Relaxed structures from a DFT study of interstitial H near the interface of amorphous HfO2 on amorphous InGa3Zn2O8

They can include metastable forms and reference structures, such as a clean host or a free molecule. Learned potentials proposed many of the starting structures, and made any amorphous part.

A periodic cell (Ga60HHf80In20O320Zn40, net moment 1 μB), relaxed in HSE06:
521
Lattice="11 11 0 -11 11 0 0 0 25.96" pbc="T T T"
O 6.256 8.412 0.011
O -4.788 8.392 0.05
Ga 0.892 4.911 0.161
O 0.617 1.349 0.381
Ga -9.216 9.273 0.56
Ga 1.802 9.49 0.586
O -6.684 10.973 0.646
H 1.719 12.565 0.598
O 4.473 5.794 0.748
O 4.383 11.023 0.693
Ga 0.898 15.324 0.655
O 4.543 16.69 0.749
O -0.668 5.947 0.905
O 0.346 8.345 0.851
O -7.562 8.423 0.899
O 3.397 8.513 0.883
In -1.754 13.546 0.931
O -0.539 16.63 0.906
O 0.459 19.02 0.886
Zn -6.23 12.893 0.957
In -1.251 2.464 1.105
Zn 4.842 12.907 1.077
O -3.249 9.875 1.341
O 7.773 9.899 1.317
O 1.803 5.599 1.659
O -3.776 5.891 1.717
Zn 7.093 7.918 1.736
Zn 7.363 11.804 1.72
O -3.818 16.813 1.691
Zn -3.894 7.967 1.8
In -1.172 9.855 1.765
Zn -3.77 11.725 1.765
O 1.959 16.45 1.813
In -1.165 20.744 1.786
O -9.94 10.35 1.921
O 1.068 10.551 1.95
Ga -6.509 9.757 2.069
Ga 4.521 9.8 2.096
Ga -9.593 12.287 2.109
O -4.771 13.639 2.098
Zn -5.34 15.607 2.076
Zn 5.77 15.586 2.091
Ga 0.444 6.864 2.241
Ga 1.592 12.409 2.203
O -7.839 13.029 2.159
O 6.329 13.651 2.161
O 0.711 14.152 2.297
Ga 0.594 17.712 2.262
O -1.972 18.655 2.332
O 0.619 3.035 2.385
O -1.923 7.758 2.421
O -1.688 11.939 2.372
O 3.357 13.099 2.401
In 3.423 6.805 2.453
O 9.376 11.851 2.459
In 3.53 17.776 2.465
O -2.03 3.775 2.593
Ga -2.103 5.666 2.609
O -2.125 14.743 2.578
Ga -2.12 16.623 2.596
Zn 2.595 3.855 2.683
O 5.201 8.091 2.846
O -5.759 8.1 2.874
Zn 2.866 14.882 2.887
O -5.224 11.049 2.999
O 5.833 11.046 2.999
O 1.675 7.948 3.075
O 1.761 18.851 3.134
O 4.193 4.925 3.361
O -0.384 5.814 3.544
O -7.645 10.167 3.46
O 3.353 10.2 3.476
O 4.391 16.007 3.483
O -0.375 16.79 3.545
Zn -3.506 13.876 3.62
Ga -9.472 9.65 3.705
Ga 1.498 9.736 3.709
Zn -6.977 12.016 3.689
Zn 7.609 13.897 3.656
Zn 4.165 11.974 3.847
Ga 0.138 4.075 3.863
O -0.699 9.736 3.925
Ga 0.287 15.111 3.897
O -0.712 20.613 3.928
O -9.818 11.745 4.05
O 1.193 11.883 4.081
O -2.794 17.035 4.348
O -2.798 6.084 4.367
In -0.911 11.864 4.422
In -1.942 8.021 4.513
Ga 6.808 10.633 4.476
Ga -4.253 10.671 4.496
In 10.105 11.781 4.472
In -1.933 18.946 4.48
O 1.876 4.262 4.561
O 1.989 15.321 4.641
Ga -5.558 7.902 4.732
Ga 5.44 7.896 4.689
O -3.906 8.91 4.715
O 7.112 8.863 4.672
O 3.41 6.916 4.848
O -2.967 12.002 4.918
O 8.058 11.962 4.944
O 3.489 17.98 4.905
O -0.747 2.956 5.027
O -0.675 14.003 4.999
Ga 3.423 5.072 5.146
O -4.423 14.578 5.104
O 6.651 14.569 5.145
Ga 3.551 16.162 5.237
O -7.321 12.945 5.28
O 3.711 12.938 5.388
Ga -3.785 5.216 5.598
O 1.597 9.35 5.554
Ga -3.816 16.202 5.576
O 1.6 20.34 5.569
O 5.857 6.447 5.696
O -5.12 6.455 5.743
O 5.894 11.242 5.952
O -5.116 11.287 5.985
In -9.114 12.258 6.006
Ga 2.737 8.063 6.094
In 1.888 12.281 6.057
Ga 2.767 19.102 6.142
Zn -5.962 13.913 6.185
Zn 5.08 13.943 6.216
O 4.557 8.717 6.289
O -6.416 8.744 6.356
O -1.268 18.919 6.441
O -0.2 0.336 6.535
O -1.253 7.944 6.454
O -0.199 11.373 6.532
Zn 0.022 9.375 6.692
Zn 0.008 20.337 6.682
Ga -0.557 3.415 6.79
O 4.043 4.548 6.819
Ga 7.471 12.131 6.756
Ga -3.528 12.165 6.758
Ga -0.562 14.434 6.784
O 4.118 15.575 6.885
Ga -6.256 10.434 7.116
Ga 4.732 10.403 7.072
O 1.033 2.634 7.32
O -3.065 5.218 7.321
O -0.466 5.165 7.266
O 1.023 13.67 7.344
O -3.073 16.212 7.282
O -0.472 16.181 7.266
Zn -5.351 7.274 7.437
Zn 5.642 7.265 7.395
O -7.983 11.025 7.381
O 3.017 11.001 7.39
O -1.924 13.363 7.547
O -1.911 2.347 7.579
Ga -1.882 6.65 7.612
O 6.335 13.324 7.589
O -4.681 13.355 7.581
Ga -1.894 17.641 7.608
O 2.031 7.472 7.684
O 2.041 18.471 7.701
O -2.686 10.809 7.778
O 8.313 10.786 7.785
O -3.593 7.697 8.207
O 7.394 7.676 8.194
Ga -1.072 11.683 8.191
Ga 9.926 11.663 8.191
Zn 0.911 5.934 8.251
Zn 0.91 16.934 8.26
O -5.215 10.442 8.608
O 5.776 10.397 8.563
In -3.317 3.62 8.715
O 0.406 9.859 8.66
In -3.328 14.642 8.697
O 0.393 20.849 8.654
Ga 4.186 4.696 8.75
Ga 7.436 9.433 8.831
Ga -3.552 9.459 8.836
Ga 4.209 15.7 8.813
O -6.456 6.693 8.917
O 4.525 6.698 8.864
Ga -8.806 10.368 8.899
Ga 2.202 10.383 8.925
Zn 1.773 2.677 9.019
Zn 1.748 13.709 9.048
O -7.238 13.897 9.142
O 3.757 13.903 9.143
O -0.809 6.921 9.197
Zn 5.52 12.483 9.161
Zn -5.506 12.559 9.195
O -0.815 17.928 9.198
Ga 2.832 7.422 9.425
Ga 2.839 18.425 9.438
O -5.024 15.67 9.534
O 2.361 5.491 9.57
O -7.544 9.209 9.563
O 3.439 9.202 9.605
O 6.005 15.657 9.583
O 2.349 16.504 9.579
Ga -0.284 8.738 10.009
O -9.043 11.8 9.98
O 1.96 11.829 9.987
O -1.075 12.03 10.029
O 9.918 12.014 10.03
Ga -0.294 19.723 10.001
O -2.06 9.37 10.108
O 8.924 9.35 10.114
O -3.821 13.104 10.121
O 7.183 13.056 10.107
In -4.659 6.663 10.187
In 6.292 6.657 10.175
O -2.158 15.2 10.439
O -2.176 4.176 10.489
O 6.397 8.838 10.459
O -4.581 8.858 10.463
O 1.322 7.857 10.582
O 1.331 18.875 10.581
Ga -1.457 5.884 10.664
Ga -6.14 9.905 10.67
Ga 4.849 9.884 10.697
O 4.836 11.698 10.742
Ga -1.46 16.893 10.667
O 1.113 3.177 10.753
O -6.165 11.722 10.775
O 1.076 14.215 10.765
Ga 8.315 11.915 10.993
Ga -2.672 11.979 11.003
Zn -10.507 11.471 11.146
O -2.877 17.884 11.137
O -2.839 6.905 11.153
Zn 0.508 11.52 11.178
In -7.671 13.023 11.188
In 3.385 13.065 11.152
Ga 1.836 4.848 11.382
Ga 1.817 15.875 11.4
Zn -3.691 14.52 11.627
O 3.517 4.04 11.686
O -0.031 5.351 11.657
Ga 7.922 8.809 11.662
Ga -3.059 8.859 11.655
Zn 7.229 14.434 11.652
O 3.506 15.092 11.654
O -0.048 16.396 11.7
O 0.09 9.643 11.827
O 0.073 20.627 11.825
O -5.802 6.631 11.908
O 5.08 6.672 11.866
In -0.708 3.132 12.012
In -0.661 14.157 12.101
O -3.313 10.739 12.193
O 7.652 10.679 12.176
O -6.51 9.355 12.363
O 4.515 9.4 12.416
Ga 4.735 5.051 12.524
Ga 1.127 8.062 12.477
O -2.558 13.121 12.505
O 8.404 13.053 12.496
Ga 4.765 16.027 12.539
Ga 1.136 19.081 12.477
O 2.078 6.337 12.786
O 2.083 17.38 12.799
O 0.052 1.298 12.855
O -8.12 12.009 12.94
O 2.921 12.076 12.894
O 0.115 12.322 12.916
O 6.02 14.804 13.033
O -4.782 15.11 13.014
Zn -5.303 8.068 13.188
Zn 5.675 8.058 13.188
O 1.237 3.757 13.337
O -3.406 8.302 13.337
O 1.262 14.812 13.336
O -0.42 7.442 13.384
O 7.582 8.238 13.353
Zn -0.631 10.45 13.445
O -0.409 18.483 13.429
Zn 10.39 10.415 13.461
Zn -7.533 10.239 13.626
Zn 3.403 10.289 13.592
O -1.382 4.227 13.715
Hf 0.175 5.533 13.822
O -1.311 15.251 13.81
Hf 0.223 16.587 13.877
O 2.128 8.623 14.03
O 2.109 19.657 14.038
Hf 1.636 2.015 14.098
Hf -3.565 11.829 14.102
Hf 7.417 11.779 14.061
Hf 1.78 13.1 14.122
O 4.237 5.215 14.349
O 4.262 16.299 14.326
Zn -2.077 7.558 14.498
Zn -2.043 18.575 14.528
Hf 3.133 6.903 14.679
O -2.118 10.685 14.732
O 8.903 10.664 14.703
Hf 3.165 17.952 14.679
O -5.226 13.052 14.76
O -6.112 7.995 14.948
O 5.726 12.805 14.871
O 4.926 7.829 14.964
O 0.347 10.522 15.106
O -10.586 10.644 15.108
Hf 5.308 14.765 15.14
Hf -5.341 15.023 15.095
O 6.214 10.415 15.235
O 1.588 5.687 15.301
O -4.905 10.635 15.269
O -2.416 13.138 15.336
O 8.51 13.104 15.291
O 1.638 16.74 15.349
O 3.092 10.789 15.432
O 3.197 13.892 15.42
O -7.758 10.65 15.509
O -7.901 13.55 15.505
O -3.963 4.875 15.55
O -1.036 5.921 15.553
O -0.924 16.954 15.64
Hf -2.122 4.121 15.672
O -3.737 16.048 15.654
O 0.537 2.03 15.793
O 0.713 12.925 15.822
Hf -1.899 15.124 15.804
O -3.104 7.879 16.108
Hf -0.99 11.796 16.101
Hf 9.932 11.82 16.096
Hf -6.41 11.997 16.111
Hf 1.56 9.405 16.156
O -2.946 18.869 16.187
Hf 1.566 20.424 16.156
Hf 4.789 11.532 16.281
Hf 6.203 8.677 16.393
Hf -4.883 8.857 16.421
O 2.683 7.638 16.577
O 2.709 18.672 16.599
O -0.048 8.038 16.722
O -0.006 19.1 16.795
O -0.096 4.057 16.967
Hf 0.568 6.108 17.001
O -0.021 15.004 16.973
O -5.623 14.93 17.093
O 5.309 14.921 17.136
Hf 0.668 17.183 17.087
Hf 1.812 2.955 17.167
Hf 1.946 13.982 17.164
O -5.566 7.164 17.53
O 4.772 9.729 17.456
O -0.969 10.329 17.505
O 9.954 10.379 17.548
O -2.605 4.293 17.636
O 5.507 7.139 17.619
O -5.103 12.171 17.635
Hf -1.926 8.441 17.701
O 6.115 12.126 17.704
O -2.539 15.204 17.729
Hf -4.259 5.563 17.771
O 3.59 12.73 17.79
Hf -1.89 19.466 17.845
O -1.486 1.846 17.859
O -6.11 9.678 17.931
O -3.57 9.651 17.902
O 2.142 10.035 17.91
O -8.895 10.103 17.884
O -1.381 12.75 17.903
O -7.557 12.833 17.895
Hf -4.147 16.527 17.873
O 2.096 4.826 17.973
O 2.169 15.822 18.01
O 7.361 9.536 18.052
Hf -7.345 8.03 18.445
Hf 3.655 8.066 18.417
O 0.992 1.742 18.599
O -2.824 6.811 18.641
O 1.21 12.854 18.649
O -2.772 17.758 18.733
Hf -0.992 3.66 18.824
Hf -5.772 13.785 18.84
Hf 5.327 13.757 18.835
O -0.278 5.776 18.873
Hf -0.877 14.551 18.886
O -0.252 16.669 18.893
O 1.637 18.457 18.999
O 1.671 7.577 19.078
Hf -4.672 10.876 19.214
Hf 10.147 11.483 19.234
Hf -1.017 11.298 19.288
Hf -8.379 11.451 19.336
Hf 2.741 11.464 19.279
Hf 6.587 10.975 19.365
O 6.065 15.722 19.432
O -0.948 8.43 19.524
O -4.885 15.658 19.505
O 3.807 6.367 19.613
O -0.887 19.32 19.618
O 3.826 17.413 19.683
O -4.137 13.043 19.814
Hf 1.74 5.646 19.889
O 7.001 13.075 19.866
Hf 1.77 16.571 19.932
O 3.578 9.418 19.993
O -6.44 11.91 20.007
O 4.729 11.9 19.962
O -7.788 9.373 20.09
O -2.747 10.76 20.12
O 0.768 10.762 20.148
O -2.199 4.521 20.178
O -10.238 10.704 20.174
O 8.498 10.777 20.187
O 0.682 3.922 20.3
O -2.116 15.401 20.258
Hf -1.613 6.476 20.403
O -1.078 12.974 20.439
O -6.875 14.426 20.439
O 4.203 14.379 20.43
O 0.735 14.857 20.363
O -1.177 2.118 20.468
Hf 0.81 8.756 20.542
Hf -1.538 17.376 20.466
Hf 0.941 19.702 20.551
O -4.954 9.699 20.933
O 6.275 9.739 21.006
O 2.484 12.481 21.101
O -8.729 12.609 21.131
Hf 4.675 5.312 21.185
Hf 4.732 16.27 21.175
O 0.34 6.797 21.288
O -3.012 7.645 21.305
Hf -3.489 14.286 21.26
Hf 7.683 14.256 21.333
O 0.391 17.68 21.286
Hf 0.656 13.129 21.43
O -2.872 18.594 21.396
Hf 0.5 2.358 21.558
O 2.616 5.619 21.722
O 2.661 16.504 21.746
Hf 4.443 9.053 21.845
Hf -3.015 9.592 21.807
Hf -6.705 8.977 21.874
O -0.878 9.445 21.892
Hf 8.225 9.549 21.858
O -4.38 4.863 21.983
O -5.745 7.124 22.029
O 5.283 7.167 22.019
O 2.302 8.469 22.026
Hf -6.888 12.976 21.994
Hf 4.27 12.985 22.015
O -4.455 15.883 22.031
O -0.618 20.357 22.021
O 2.265 19.323 22.134
O -1.912 5.635 22.396
O -6.921 10.908 22.503
O 4.363 10.953 22.537
O -4.891 13.119 22.466
O 6.281 13.138 22.538
O -1.958 16.515 22.524
Hf -3.797 6.624 22.925
O -2.456 13.755 22.933
O 4.254 14.933 22.917
O -6.856 14.957 22.895
O -2.265 2.821 23.004
Hf 1.658 6.835 23.04
O 0.567 11.721 23.015
Hf -3.754 17.615 22.986
O 0.449 14.195 23.137
Hf 1.606 17.634 23.091
O 0.457 3.51 23.16
O 0.413 0.937 23.267
O -2.484 10.799 23.443
O -3.869 8.648 23.495
O 7.218 8.667 23.498
O 8.764 10.673 23.52
Hf -0.501 10.185 23.725
Hf -1.234 15.174 23.842
Hf -0.218 21.081 23.82
Hf -1.369 4.441 23.914
O 0.413 8.329 23.991
O -6.781 8.874 24.021
O 4.208 8.942 24.04
O -7.874 12.692 24.046
O 3.223 12.691 23.965
O 0.463 19.115 24.076
Hf -3.995 13.104 24.317
O 0.185 16.647 24.298
O 3.123 6.369 24.367
Hf 7.13 13.202 24.447
O 3.091 17.259 24.431
O 0.344 5.843 24.454
O -5.189 5.942 24.479
O 5.805 5.929 24.513
Hf -7.133 10.822 24.536
Hf 4.069 10.896 24.57
O -5.042 11.275 24.559
Hf 1.272 12.848 24.65
Hf 1.235 2.212 24.669
O -2.449 6.457 24.661
O 6.165 11.279 24.702
Hf 4.126 4.496 24.758
Hf 4.058 15.382 24.81
O -2.543 17.599 24.794
O -9.141 10.243 24.976
O -2.966 3.917 25.118
Hf -3.609 9.91 25.142
Hf 7.582 9.887 25.139
O 1.993 10.586 25.089
O -2.803 14.743 25.237
Hf -6.385 7.385 25.331
Hf -0.795 7.383 25.335
O -1.649 9.229 25.324
Hf 4.62 7.464 25.371
O -5.57 14.016 25.355
O 5.419 13.962 25.426
Hf -0.724 18.15 25.38
O 2.335 3.847 25.487
O -0.187 11.49 25.515
O 2.284 14.681 25.499
O -1.337 20.322 25.509
O -0.318 3.561 25.562
O -0.243 14.123 25.604
Zn -3.788 5.495 25.814
Zn -3.734 16.374 25.787
O -3.024 12.12 25.868
O 8.256 12.294 25.917
